Relaxed structures from a DFT study of these cases:
- HfCl4 adsorbed on a full inhibitor layer of aniline (bound by aniline + OH* → C6H6N* + H2O; 4.2 per nm²), less one molecule per cell, on amorphous HfO2 with 6.7 OH per nm²
- the reaction O-H* + HfCl4 → O-HfCl3* + HCl at a full inhibitor layer of aniline (bound by aniline + OH* → C6H6N* + H2O; 4.2 per nm²), less one molecule per cell, on amorphous HfO2 with 6.7 OH per nm²
- the reaction HfCl4 → HfCl3* + Cl* at a full inhibitor layer of aniline (bound by aniline + OH* → C6H6N* + H2O; 4.2 per nm²) on amorphous HfO2 with 6.7 OH per nm²
- the reaction [C6H6N]* + HfCl4 → Cl* + [C6H6N]HfCl3 at a full inhibitor layer of aniline (bound by aniline + OH* → C6H6N* + H2O; 4.2 per nm²), less one molecule per cell, on amorphous HfO2 with 6.7 OH per nm²
- the reaction O-H* + HfCl4 → O-HfCl3* + HCl at a full inhibitor layer of aniline (bound by aniline + OH* → C6H6N* + H2O; 4.2 per nm²) on amorphous HfO2 with 6.7 OH per nm²
- HfCl4 adsorbed on a full inhibitor layer of aniline (bound by aniline + OH* → C6H6N* + H2O; 4.2 per nm²) on amorphous HfO2 with 6.7 OH per nm²
- the reaction [C6H6N]* + HfCl4 → Cl* + [C6H6N]HfCl3 at a full inhibitor layer of aniline (bound by aniline + OH* → C6H6N* + H2O; 4.2 per nm²) on amorphous HfO2 with 6.7 OH per nm²

They can include metastable forms and reference structures, such as a clean host or a free molecule. Learned potentials proposed many of the starting structures, and made any amorphous part.

A slab (C24Cl4H34Hf29N4O59), relaxed in r2SCAN+rVV10 with the first 49 atoms held:
154
Lattice="11.0452 0 0 -0.3012 10.8186 0 0 0 30" pbc="T T F"
H 3.936 6.808 6
O 4.147 7.473 6.655
H 0.503 1.544 7.021
H 2.618 3.776 7.005
O 1.034 0.885 7.479
O 1.971 3.436 7.627
H 6.892 8.544 7.691
O 1.544 9.102 7.87
O 9.528 8.735 8.066
Hf 3.057 7.979 8.209
H 4.377 10.627 8.22
O 2.018 6.307 8.3
O 4.565 9.685 8.312
O 6.901 8.257 8.61
Hf -0.088 9.996 8.559
O 10.165 4.413 8.75
Hf 2.333 1.742 8.914
O 4.261 1.958 8.916
Hf 1.026 4.792 8.981
H 6.879 6.044 8.958
O 9.872 0.572 9.287
O 6.962 5.309 9.578
O 7.571 2.533 9.751
Hf 8.725 8.243 9.782
O 1.72 0.124 9.932
Hf 5.617 9.168 10.042
O 1.548 3.061 10.13
Hf 8.717 4.309 10.109
O 3.958 7.954 10.117
Hf 5.618 2.347 10.356
O 9.403 6.454 10.389
O 10.53 9.066 10.431
O 5.564 0.263 10.567
Hf 8.797 1.012 10.78
O 7.66 9.826 10.836
O 0.983 5.385 10.872
O 5.046 4.194 10.951
O 6.887 7.56 10.973
O 9.74 2.813 11.216
Hf 6.206 5.764 11.69
O 1.466 8.172 11.661
Hf 0.733 10.249 11.7
Hf -0.152 6.857 11.828
Hf 0.517 3.438 11.92
O 7.726 4.499 11.956
O 4.279 2.079 12.061
O 6.846 1.814 12.203
Hf 3.387 7.977 12.179
O 5.192 9.052 12.168
O 9.966 0.186 12.263
O 0.999 1.496 12.355
O 4.179 6.124 12.352
O 2.791 10.194 12.548
Hf 5.158 0.297 12.64
O 10.29 5.04 12.603
Hf 4.039 3.952 12.812
O 9.399 8.106 12.8
Hf 7.377 8.694 12.759
O 2.07 4.018 13.15
O 6.747 6.886 13.481
O 6.701 10.463 13.504
Hf 7.493 3.15 13.572
O 5.809 4.328 13.601
O 0.433 9.913 13.73
O 0.386 6.881 13.916
Hf 10.786 1.068 13.994
O -0.051 3.157 14.225
O 2.983 8.109 14.232
O 8.86 1.748 14.284
O 4.468 0.054 14.55
Hf 10.252 5.155 14.589
O 3.872 2.827 14.832
O 8.298 4.698 14.831
Hf 10.138 8.616 14.756
Hf 2.238 10.102 14.766
H 5.731 4.893 14.925
O 7.928 8.754 14.877
O 6.508 1.92 14.962
O 1.585 1.226 15.076
Hf 1.871 3.35 15.111
Hf 7.901 0.164 15.163
O 3.199 5.228 15.151
Hf 7.468 6.653 15.376
Hf 1.896 6.861 15.388
O 9.614 10.538 15.393
O 9.478 6.833 15.612
O 0.775 5.061 15.823
Hf 4.86 1.491 15.927
O 5.827 5.338 15.861
O 0.959 8.633 15.86
O 6.552 0.177 16.726
N 3.148 10.651 16.813
H 7.526 3.652 16.864
Hf 4.142 4.944 16.891
O 3.32 6.892 17.032
H 3.901 9.972 16.954
O 2.581 3.484 17.116
H 0.813 0.178 17.215
N 6.748 7.393 17.218
H 5.733 7.472 17.243
H 6.339 10.432 17.52
N 5.073 2.933 17.667
C 7.481 3.342 17.901
H 1.976 3.501 17.88
H 2.939 7.2 17.872
H 9.309 7.427 17.999
C 2.785 0.007 18.059
C 1.401 0.196 18.122
C 7.299 8.189 18.198
H 4.316 2.597 18.268
H 9.56 3.72 18.269
C 6.264 2.921 18.445
C 8.668 8.131 18.516
C 8.622 3.374 18.693
H 5.419 9.045 18.785
C 6.494 9.067 18.949
Cl 1.095 6.793 18.993
N 4.091 5.29 19.183
H 4.294 10.748 19.218
C 3.515 0.033 19.255
C 0.777 0.384 19.346
H 10.751 0.543 19.368
H 4.541 4.402 19.417
C 9.189 8.915 19.532
C 6.22 2.526 19.786
H 10.242 8.824 19.769
Cl 1.003 3.565 19.854
C 8.574 2.984 20.03
H 6.645 5.161 20.042
C 4.782 6.234 20.013
C 7.03 9.86 19.955
H 3.137 7.668 20.125
H 5.276 2.209 20.221
C 8.385 9.799 20.251
C 2.879 0.209 20.478
C 1.502 0.375 20.532
C 6.08 5.977 20.475
H 6.379 10.517 20.52
C 7.367 2.56 20.569
H 9.467 3.022 20.64
Hf 2.319 5.369 20.622
C 4.078 7.322 20.556
H 8.804 10.411 21.04
H 3.466 0.242 21.39
H 1.007 0.53 21.482
C 6.621 6.738 21.49
H 7.308 2.265 21.61
C 4.626 8.062 21.61
H 7.629 6.528 21.828
Cl 3.627 3.953 22.023
H 4.047 8.873 22.032
C 5.882 7.76 22.092
Cl 1.284 6.498 22.405
H 6.307 8.329 22.909

A slab (C24Cl4H34Hf29N4O59), relaxed in r2SCAN+rVV10 with the first 49 atoms held:
154
Lattice="11.0452 0 0 -0.3012 10.8186 0 0 0 30" pbc="T T F"
H 3.936 6.808 6
O 4.147 7.473 6.655
H 0.503 1.544 7.021
H 2.618 3.776 7.005
O 1.034 0.885 7.479
O 1.971 3.436 7.627
H 6.892 8.544 7.691
O 1.544 9.102 7.87
O 9.528 8.735 8.066
Hf 3.057 7.979 8.209
H 4.377 10.627 8.22
O 2.018 6.307 8.3
O 4.565 9.685 8.312
O 6.901 8.257 8.61
Hf -0.088 9.996 8.559
O 10.165 4.413 8.75
Hf 2.333 1.742 8.914
O 4.261 1.958 8.916
Hf 1.026 4.792 8.981
H 6.879 6.044 8.958
O 9.872 0.572 9.287
O 6.962 5.309 9.578
O 7.571 2.533 9.751
Hf 8.725 8.243 9.782
O 1.72 0.124 9.932
Hf 5.617 9.168 10.042
O 1.548 3.061 10.13
Hf 8.717 4.309 10.109
O 3.958 7.954 10.117
Hf 5.618 2.347 10.356
O 9.403 6.454 10.389
O 10.53 9.066 10.431
O 5.564 0.263 10.567
Hf 8.797 1.012 10.78
O 7.66 9.826 10.836
O 0.983 5.385 10.872
O 5.046 4.194 10.951
O 6.887 7.56 10.973
O 9.74 2.813 11.216
Hf 6.206 5.764 11.69
O 1.466 8.172 11.661
Hf 0.733 10.249 11.7
Hf -0.152 6.857 11.828
Hf 0.517 3.438 11.92
O 7.726 4.499 11.956
O 4.279 2.079 12.061
O 6.846 1.814 12.203
Hf 3.387 7.977 12.179
O 5.192 9.052 12.168
O 9.96 0.186 12.267
O 0.995 1.492 12.35
O 4.181 6.128 12.354
Hf 5.151 0.297 12.648
O 10.285 5.037 12.594
O 2.791 10.193 12.551
Hf 4.044 3.953 12.822
O 9.398 8.108 12.802
Hf 7.376 8.695 12.758
O 2.07 4.022 13.143
O 6.757 6.888 13.476
O 6.702 10.461 13.51
Hf 7.479 3.153 13.567
O 5.811 4.339 13.615
O 0.436 9.913 13.728
O 0.384 6.868 13.909
Hf 10.78 1.071 13.989
O -0.049 3.157 14.212
O 2.989 8.111 14.241
O 8.853 1.759 14.303
O 4.464 0.038 14.565
Hf 10.25 5.152 14.58
O 3.874 2.81 14.786
O 8.295 4.719 14.808
Hf 10.146 8.617 14.751
Hf 2.234 10.089 14.774
O 7.92 8.747 14.895
O 6.492 1.904 14.955
H 5.723 4.96 14.978
O 1.585 1.226 15.066
Hf 1.878 3.354 15.103
Hf 7.892 0.165 15.173
O 3.189 5.209 15.162
Hf 7.486 6.659 15.373
Hf 1.904 6.822 15.37
O 9.612 10.539 15.383
O 9.497 6.835 15.615
O 0.759 5.033 15.834
Hf 4.842 1.504 15.926
O 5.835 5.407 15.898
O 0.944 8.621 15.859
H 7.656 3.468 16.601
O 6.522 0.165 16.728
N 3.099 10.677 16.846
Hf 4.163 4.901 16.959
O 2.643 3.404 17.111
O 3.045 6.75 17.128
H 3.833 10.007 17.087
H 0.813 0.491 17.208
N 6.88 7.383 17.294
H 9.36 8.341 17.542
H 6.259 10.405 17.506
N 5.239 2.942 17.639
H 5.954 7.07 17.573
C 7.661 3.351 17.674
H 9.749 3.791 17.85
H 2.195 3.076 17.901
C 2.79 0.321 18.035
H 2.901 7.166 17.99
C 1.443 0.705 18.062
C 7.291 8.35 18.154
C 8.626 8.814 18.185
H 4.541 2.683 18.339
C 6.468 3.057 18.34
C 8.838 3.538 18.387
N 4.452 5.394 18.971
H 10.93 1.693 19.15
H 5.35 8.589 19.076
C 6.379 8.94 19.068
C 9.029 9.763 19.099
H 10.067 10.076 19.113
H 4.591 0.2 19.208
C 3.555 0.529 19.195
C 0.927 1.389 19.159
H 5.351 5.051 19.312
H 1.839 5.859 19.256
C 6.498 2.932 19.736
C 8.858 3.432 19.774
C 3.858 6.182 19.952
C 2.466 6.395 19.963
C 6.789 9.893 19.978
C 8.13 10.3 20.037
C 3.027 1.191 20.295
C 1.72 1.666 20.269
H 5.578 2.71 20.268
H 9.772 3.61 20.329
C 7.68 3.121 20.442
H 8.715 0.337 20.642
H 6.067 10.322 20.663
C 1.88 7.231 20.908
H 0.805 7.378 20.888
H 5.691 6.618 20.988
C 4.619 6.789 20.965
H 1.312 2.196 21.12
Cl 8.506 6.992 21.092
H 3.642 1.343 21.175
H 7.673 3.039 21.523
C 4.022 7.604 21.913
C 2.651 7.849 21.883
Cl -0.231 10.136 22.012
Hf 8.862 8.919 22.363
H 2.189 8.492 22.62
H 4.636 8.058 22.684
Cl 7.083 10.133 23.267
Cl 9.525 7.832 24.297

A slab (C24H34Hf28N4O59), relaxed in r2SCAN+rVV10 with the first 49 atoms held:
149
Lattice="11.0452 0 0 -0.3012 10.8186 0 0 0 30" pbc="T T F"
H 3.936 6.808 6
O 4.147 7.473 6.655
H 0.503 1.544 7.021
H 2.618 3.776 7.005
O 1.034 0.885 7.479
O 1.971 3.436 7.627
H 6.892 8.544 7.691
O 1.544 9.102 7.87
O 9.528 8.735 8.066
Hf 3.057 7.979 8.209
H 4.377 10.627 8.22
O 2.018 6.307 8.3
O 4.565 9.685 8.312
O 6.901 8.257 8.61
Hf -0.088 9.996 8.559
O 10.165 4.413 8.75
Hf 2.333 1.742 8.914
O 4.261 1.958 8.916
Hf 1.026 4.792 8.981
H 6.879 6.044 8.958
O 9.872 0.572 9.287
O 6.962 5.309 9.578
O 7.571 2.533 9.751
Hf 8.725 8.243 9.782
O 1.72 0.124 9.932
Hf 5.617 9.168 10.042
O 1.548 3.061 10.13
Hf 8.717 4.309 10.109
O 3.958 7.954 10.117
Hf 5.618 2.347 10.356
O 9.403 6.454 10.389
O 10.53 9.066 10.431
O 5.564 0.263 10.567
Hf 8.797 1.012 10.78
O 7.66 9.826 10.836
O 0.983 5.385 10.872
O 5.046 4.194 10.951
O 6.887 7.56 10.973
O 9.74 2.813 11.216
Hf 6.206 5.764 11.69
O 1.466 8.172 11.661
Hf 0.733 10.249 11.7
Hf -0.152 6.857 11.828
Hf 0.517 3.438 11.92
O 7.726 4.499 11.956
O 4.279 2.079 12.061
O 6.846 1.814 12.203
Hf 3.387 7.977 12.179
O 5.192 9.052 12.168
O 9.967 0.186 12.262
O 1.001 1.494 12.352
O 4.179 6.127 12.354
Hf 5.155 0.296 12.647
O 10.283 5.037 12.591
O 2.79 10.193 12.555
Hf 4.045 3.952 12.818
O 9.397 8.11 12.801
Hf 7.373 8.689 12.762
O 2.07 4.028 13.144
O 6.75 6.886 13.478
O 6.701 10.459 13.512
Hf 7.481 3.155 13.567
O 5.809 4.337 13.615
O 0.438 9.912 13.729
O 0.385 6.87 13.905
Hf 10.779 1.071 13.987
O -0.048 3.156 14.208
O 2.988 8.11 14.241
O 8.853 1.756 14.298
O 4.462 0.039 14.565
Hf 10.244 5.15 14.576
O 3.872 2.809 14.787
O 8.293 4.706 14.822
Hf 10.141 8.617 14.752
Hf 2.231 10.091 14.773
O 7.92 8.745 14.894
O 6.497 1.909 14.957
H 5.714 4.952 14.989
O 1.58 1.225 15.078
Hf 1.875 3.358 15.099
Hf 7.896 0.16 15.174
O 3.183 5.206 15.178
Hf 7.481 6.657 15.388
Hf 1.898 6.827 15.366
O 9.614 10.539 15.374
O 9.495 6.829 15.6
O 0.753 5.038 15.827
Hf 4.85 1.503 15.919
O 5.825 5.392 15.911
O 0.949 8.623 15.863
H 7.608 3.488 16.634
O 6.53 0.162 16.726
N 3.126 10.676 16.854
Hf 4.148 4.904 16.968
H 3.872 10.002 17.043
O 2.611 3.427 17.117
O 3.05 6.757 17.127
H 0.933 0.74 17.253
N 6.94 7.35 17.317
H 9.464 8.195 17.508
H 6.301 10.416 17.516
H 6.031 7.044 17.649
N 5.197 2.923 17.661
C 7.614 3.347 17.705
H 2.223 2.98 17.881
H 9.699 3.794 17.886
H 2.945 7.224 17.967
C 2.849 0.237 18.083
C 1.546 0.753 18.145
C 7.413 8.344 18.142
C 8.761 8.746 18.123
H 4.497 2.653 18.354
C 6.423 3.029 18.365
C 8.79 3.524 18.419
C 9.22 9.763 18.945
H 10.269 10.027 18.906
N 4.469 5.412 18.985
H 5.528 8.678 19.13
C 6.562 9.007 19.054
C 3.595 0.198 19.273
C 1.048 1.276 19.335
H 0.037 1.672 19.349
H 5.361 5.031 19.301
H 1.908 6.097 19.33
H 4.298 10.603 19.252
C 6.454 2.874 19.758
C 8.812 3.386 19.803
C 8.364 10.42 19.824
C 7.034 10.019 19.881
C 3.968 6.265 19.956
C 2.599 6.596 20.003
H 5.536 2.624 20.282
H 9.728 3.544 20.36
H 9.028 0.401 20.457
C 3.082 0.7 20.46
C 1.811 1.266 20.498
C 7.636 3.053 20.465
H 6.351 10.502 20.574
H 5.861 6.584 20.925
C 4.805 6.833 20.934
C 2.113 7.503 20.938
H 1.056 7.747 20.937
H 3.684 0.651 21.36
H 1.414 1.672 21.42
H 7.634 2.937 21.543
C 4.306 7.716 21.877
C 2.96 8.074 21.878
H 4.98 8.138 22.614
H 2.576 8.776 22.607

A slab (C24H34Hf28N4O59), relaxed in r2SCAN+rVV10 with the first 49 atoms held:
149
Lattice="11.0452 0 0 -0.3012 10.8186 0 0 0 30" pbc="T T F"
H 3.936 6.808 6
O 4.147 7.473 6.655
H 0.503 1.544 7.021
H 2.618 3.776 7.005
O 1.034 0.885 7.479
O 1.971 3.436 7.627
H 6.892 8.544 7.691
O 1.544 9.102 7.87
O 9.528 8.735 8.066
Hf 3.057 7.979 8.209
H 4.377 10.627 8.22
O 2.018 6.307 8.3
O 4.565 9.685 8.312
O 6.901 8.257 8.61
Hf -0.088 9.996 8.559
O 10.165 4.413 8.75
Hf 2.333 1.742 8.914
O 4.261 1.958 8.916
Hf 1.026 4.792 8.981
H 6.879 6.044 8.958
O 9.872 0.572 9.287
O 6.962 5.309 9.578
O 7.571 2.533 9.751
Hf 8.725 8.243 9.782
O 1.72 0.124 9.932
Hf 5.617 9.168 10.042
O 1.548 3.061 10.13
Hf 8.717 4.309 10.109
O 3.958 7.954 10.117
Hf 5.618 2.347 10.356
O 9.403 6.454 10.389
O 10.53 9.066 10.431
O 5.564 0.263 10.567
Hf 8.797 1.012 10.78
O 7.66 9.826 10.836
O 0.983 5.385 10.872
O 5.046 4.194 10.951
O 6.887 7.56 10.973
O 9.74 2.813 11.216
Hf 6.206 5.764 11.69
O 1.466 8.172 11.661
Hf 0.733 10.249 11.7
Hf -0.152 6.857 11.828
Hf 0.517 3.438 11.92
O 7.726 4.499 11.956
O 4.279 2.079 12.061
O 6.846 1.814 12.203
Hf 3.387 7.977 12.179
O 5.192 9.052 12.168
O 9.967 0.186 12.262
O 1 1.494 12.352
O 4.179 6.127 12.353
Hf 5.155 0.296 12.647
O 10.283 5.037 12.591
O 2.79 10.193 12.555
Hf 4.045 3.952 12.819
O 9.397 8.11 12.802
Hf 7.373 8.689 12.762
O 2.071 4.026 13.144
O 6.75 6.887 13.478
O 6.701 10.459 13.512
Hf 7.481 3.155 13.567
O 5.809 4.337 13.614
O 0.438 9.911 13.729
O 0.386 6.869 13.905
Hf 10.779 1.071 13.987
O -0.048 3.155 14.209
O 2.988 8.112 14.241
O 8.853 1.756 14.298
O 4.462 0.042 14.564
Hf 10.245 5.149 14.576
O 3.873 2.811 14.788
O 8.294 4.706 14.819
Hf 10.142 8.617 14.752
Hf 2.232 10.093 14.773
O 7.919 8.745 14.896
O 6.497 1.909 14.956
H 5.717 4.953 14.987
O 1.58 1.225 15.077
Hf 1.875 3.357 15.099
Hf 7.896 0.161 15.174
O 3.184 5.208 15.175
Hf 7.482 6.659 15.389
Hf 1.899 6.828 15.366
O 9.614 10.539 15.374
O 9.496 6.828 15.6
O 0.754 5.036 15.828
Hf 4.851 1.505 15.92
O 5.828 5.393 15.909
O 0.948 8.622 15.863
H 7.617 3.475 16.613
O 6.526 0.164 16.724
N 3.124 10.676 16.852
Hf 4.15 4.905 16.965
H 3.872 10.005 17.045
O 2.619 3.422 17.116
O 3.053 6.758 17.125
H 0.918 0.705 17.258
N 6.939 7.348 17.318
H 9.457 8.207 17.497
H 6.293 10.414 17.511
N 5.21 2.927 17.661
C 7.628 3.351 17.685
H 6.035 7.033 17.657
H 9.712 3.811 17.849
H 2.226 2.988 17.884
H 2.949 7.224 17.965
C 2.851 0.251 18.078
C 1.54 0.744 18.144
C 7.408 8.349 18.136
C 8.753 8.759 18.109
H 4.516 2.657 18.36
C 6.441 3.042 18.356
C 8.807 3.547 18.39
C 9.208 9.787 18.918
H 10.255 10.058 18.872
N 4.468 5.408 18.983
C 6.555 9.014 19.046
H 5.524 8.682 19.129
H 4.32 10.673 19.235
C 3.61 0.249 19.26
C 1.044 1.281 19.329
H 0.027 1.659 19.347
H 5.358 5.022 19.3
H 1.912 6.107 19.338
C 6.481 2.908 19.751
C 8.837 3.435 19.777
C 8.352 10.448 19.795
C 7.025 10.037 19.863
C 3.976 6.272 19.95
C 2.609 6.611 20
H 5.567 2.664 20.285
H 9.754 3.612 20.326
H 9.012 0.438 20.417
C 3.101 0.765 20.443
C 7.666 3.106 20.45
C 1.82 1.307 20.484
H 6.343 10.52 20.555
H 5.876 6.589 20.908
C 4.821 6.846 20.917
C 2.134 7.539 20.92
H 1.079 7.791 20.92
H 3.713 0.745 21.338
H 1.426 1.722 21.403
H 7.669 3.009 21.53
C 4.333 7.751 21.846
C 2.991 8.122 21.845
H 5.015 8.183 22.57
H 2.618 8.845 22.56

A slab (C24H34Hf28N4O59), relaxed in r2SCAN+rVV10 with the first 49 atoms held:
149
Lattice="11.0452 0 0 -0.3012 10.8186 0 0 0 30" pbc="T T F"
H 3.936 6.808 6
O 4.147 7.473 6.655
H 0.503 1.544 7.021
H 2.618 3.776 7.005
O 1.034 0.885 7.479
O 1.971 3.436 7.627
H 6.892 8.544 7.691
O 1.544 9.102 7.87
O 9.528 8.735 8.066
Hf 3.057 7.979 8.209
H 4.377 10.627 8.22
O 2.018 6.307 8.3
O 4.565 9.685 8.312
O 6.901 8.257 8.61
Hf -0.088 9.996 8.559
O 10.165 4.413 8.75
Hf 2.333 1.742 8.914
O 4.261 1.958 8.916
Hf 1.026 4.792 8.981
H 6.879 6.044 8.958
O 9.872 0.572 9.287
O 6.962 5.309 9.578
O 7.571 2.533 9.751
Hf 8.725 8.243 9.782
O 1.72 0.124 9.932
Hf 5.617 9.168 10.042
O 1.548 3.061 10.13
Hf 8.717 4.309 10.109
O 3.958 7.954 10.117
Hf 5.618 2.347 10.356
O 9.403 6.454 10.389
O 10.53 9.066 10.431
O 5.564 0.263 10.567
Hf 8.797 1.012 10.78
O 7.66 9.826 10.836
O 0.983 5.385 10.872
O 5.046 4.194 10.951
O 6.887 7.56 10.973
O 9.74 2.813 11.216
Hf 6.206 5.764 11.69
O 1.466 8.172 11.661
Hf 0.733 10.249 11.7
Hf -0.152 6.857 11.828
Hf 0.517 3.438 11.92
O 7.726 4.499 11.956
O 4.279 2.079 12.061
O 6.846 1.814 12.203
Hf 3.387 7.977 12.179
O 5.192 9.052 12.168
O 9.966 0.187 12.263
O 1 1.493 12.352
O 4.178 6.127 12.353
Hf 5.154 0.296 12.647
O 10.283 5.037 12.591
O 2.79 10.193 12.554
Hf 4.044 3.952 12.819
O 9.397 8.11 12.802
Hf 7.372 8.69 12.761
O 2.07 4.027 13.144
O 6.749 6.887 13.478
O 6.701 10.459 13.512
Hf 7.48 3.155 13.567
O 5.809 4.337 13.614
O 0.437 9.911 13.729
O 0.385 6.87 13.906
Hf 10.778 1.071 13.987
O -0.049 3.155 14.208
O 2.988 8.111 14.241
O 8.853 1.756 14.3
O 4.461 0.04 14.565
Hf 10.244 5.149 14.576
O 3.872 2.81 14.786
O 8.293 4.706 14.82
Hf 10.141 8.617 14.752
Hf 2.23 10.091 14.774
O 7.919 8.745 14.895
O 6.496 1.91 14.956
H 5.715 4.954 14.989
O 1.58 1.225 15.077
Hf 1.875 3.357 15.099
Hf 7.896 0.16 15.174
O 3.184 5.207 15.176
Hf 7.481 6.659 15.388
Hf 1.899 6.826 15.366
O 9.614 10.538 15.374
O 9.495 6.828 15.599
O 0.754 5.036 15.827
Hf 4.85 1.504 15.919
O 5.826 5.393 15.91
O 0.949 8.623 15.863
H 7.609 3.489 16.623
O 6.526 0.165 16.725
N 3.122 10.677 16.853
Hf 4.149 4.904 16.968
H 3.869 10.005 17.045
O 2.616 3.422 17.116
O 3.047 6.755 17.128
H 0.923 0.727 17.254
N 6.938 7.352 17.316
H 9.459 8.203 17.502
H 6.293 10.417 17.513
N 5.203 2.925 17.661
C 7.619 3.357 17.695
H 6.031 7.041 17.652
H 2.221 2.988 17.882
H 9.7 3.824 17.868
H 2.945 7.222 17.968
C 2.846 0.244 18.081
C 1.539 0.751 18.144
C 7.409 8.349 18.138
C 8.755 8.755 18.114
H 4.507 2.651 18.357
C 6.432 3.038 18.36
C 8.795 3.551 18.405
C 9.212 9.778 18.93
H 10.26 10.045 18.888
N 4.475 5.41 18.982
C 6.556 9.013 19.049
H 5.524 8.682 19.128
H 4.302 10.633 19.246
C 3.597 0.22 19.267
C 1.042 1.28 19.331
H 0.028 1.669 19.347
H 5.365 5.021 19.295
H 1.924 6.12 19.349
C 6.468 2.893 19.754
C 8.821 3.427 19.791
C 8.356 10.438 19.807
C 7.027 10.032 19.87
C 3.99 6.27 19.956
C 2.625 6.615 20.013
H 5.553 2.642 20.284
H 9.736 3.603 20.344
H 9.018 0.424 20.435
C 3.085 0.729 20.453
C 1.811 1.286 20.491
C 7.65 3.089 20.458
H 6.345 10.515 20.562
H 5.894 6.568 20.911
C 4.84 6.829 20.927
C 2.156 7.53 20.949
H 1.102 7.785 20.957
H 3.691 0.692 21.351
H 1.416 1.697 21.412
H 7.649 2.984 21.537
C 4.359 7.723 21.87
C 3.017 8.097 21.879
H 5.044 8.14 22.6
H 2.647 8.806 22.609

A slab (C24Cl4H34Hf29N4O59), relaxed in r2SCAN+rVV10 with the first 49 atoms held:
154
Lattice="11.0452 0 0 -0.3012 10.8186 0 0 0 30" pbc="T T F"
H 3.936 6.808 6
O 4.147 7.473 6.655
H 0.503 1.544 7.021
H 2.618 3.776 7.005
O 1.034 0.885 7.479
O 1.971 3.436 7.627
H 6.892 8.544 7.691
O 1.544 9.102 7.87
O 9.528 8.735 8.066
Hf 3.057 7.979 8.209
H 4.377 10.627 8.22
O 2.018 6.307 8.3
O 4.565 9.685 8.312
O 6.901 8.257 8.61
Hf -0.088 9.996 8.559
O 10.165 4.413 8.75
Hf 2.333 1.742 8.914
O 4.261 1.958 8.916
Hf 1.026 4.792 8.981
H 6.879 6.044 8.958
O 9.872 0.572 9.287
O 6.962 5.309 9.578
O 7.571 2.533 9.751
Hf 8.725 8.243 9.782
O 1.72 0.124 9.932
Hf 5.617 9.168 10.042
O 1.548 3.061 10.13
Hf 8.717 4.309 10.109
O 3.958 7.954 10.117
Hf 5.618 2.347 10.356
O 9.403 6.454 10.389
O 10.53 9.066 10.431
O 5.564 0.263 10.567
Hf 8.797 1.012 10.78
O 7.66 9.826 10.836
O 0.983 5.385 10.872
O 5.046 4.194 10.951
O 6.887 7.56 10.973
O 9.74 2.813 11.216
Hf 6.206 5.764 11.69
O 1.466 8.172 11.661
Hf 0.733 10.249 11.7
Hf -0.152 6.857 11.828
Hf 0.517 3.438 11.92
O 7.726 4.499 11.956
O 4.279 2.079 12.061
O 6.846 1.814 12.203
Hf 3.387 7.977 12.179
O 5.192 9.052 12.168
O 9.953 0.174 12.261
O 0.978 1.474 12.326
O 4.155 6.106 12.333
O 2.808 10.163 12.55
Hf 5.17 0.302 12.647
O 10.267 5.04 12.559
Hf 4.003 4.001 12.713
O 9.408 8.09 12.786
Hf 7.368 8.691 12.773
O 2.099 3.807 13.217
O 6.707 6.878 13.475
Hf 7.444 3.108 13.623
O 5.703 4.207 13.636
O 6.67 10.452 13.555
O 0.443 9.913 13.706
O 0.446 6.796 13.915
Hf 10.779 1.076 13.981
O 8.844 1.722 14.242
O -0.057 3.183 14.163
O 3.036 8.102 14.261
O 4.396 0.249 14.521
Hf 10.184 5.121 14.533
O 8.256 4.697 14.74
Hf 10.155 8.612 14.734
Hf 2.246 10.131 14.734
O 7.933 8.746 14.856
O 1.631 1.215 15.036
H 5.721 4.856 14.956
O 6.543 1.906 15.1
Hf 7.94 0.137 15.201
Hf 1.82 3.322 15.232
O 3.022 5.137 15.154
O 9.637 10.524 15.333
Hf 7.448 6.651 15.4
Hf 1.938 6.892 15.421
O 9.468 6.819 15.498
O 3.799 2.863 15.579
O 0.952 8.657 15.818
O 5.827 5.293 15.876
O 0.598 5.073 15.999
Hf 4.967 1.321 16.149
H 3.992 9.587 16.747
O 6.627 0.072 16.809
N 3.312 10.352 16.78
Hf 4.185 4.69 16.91
Cl 10.548 2.456 17.085
O 3.188 6.61 17.111
N 6.814 7.484 17.199
H 9.366 8.308 17.181
H 1.576 1.03 17.531
O 2.147 3.874 17.535
H 6.003 7.045 17.637
H 6.413 10.304 17.586
C 8.735 8.818 17.896
N 4.734 2.549 17.975
H 7.377 2.785 18.022
Hf 0.115 4.722 18.018
Cl 8.824 5.145 18.045
H 3.104 7.04 17.971
C 7.412 8.377 18.068
C 2.726 10.364 18.063
H 2.24 3.151 18.173
C 2 0.452 18.344
H 3.809 2.241 18.285
Cl 0.577 6.993 18.544
H 6.098 5.038 18.622
H 10.335 10.055 18.553
N 5.129 5.357 18.654
C 9.305 9.769 18.726
H 3.946 8.802 18.878
C 6.94 2.618 19.002
C 5.563 2.452 19.124
C 3.167 9.525 19.088
C 6.717 8.908 19.175
H 5.734 8.523 19.406
C 1.462 0.536 19.623
H 2.714 5.702 19.712
H 0.653 1.231 19.808
C 8.585 10.316 19.779
C 4.854 5.783 19.943
H 8.815 2.764 20.02
C 7.291 9.861 20.008
C 7.748 2.606 20.13
Cl 0.518 3.879 20.2
H 9.328 0.245 20.423
C 5.012 2.23 20.388
C 3.532 5.947 20.378
C 2.636 9.618 20.366
H 3.938 2.099 20.491
H 6.917 5.914 20.548
C 1.636 10.542 20.645
H 6.713 10.253 20.837
C 5.886 6.044 20.862
H 3.006 8.955 21.139
C 7.199 2.399 21.389
C 5.827 2.201 21.51
H 1.216 10.612 21.641
C 3.249 6.357 21.673
H 2.212 6.455 21.977
C 5.595 6.455 22.152
H 7.832 2.397 22.268
H 5.383 2.042 22.485
C 4.276 6.621 22.571
H 6.41 6.646 22.841
H 4.056 6.935 23.584
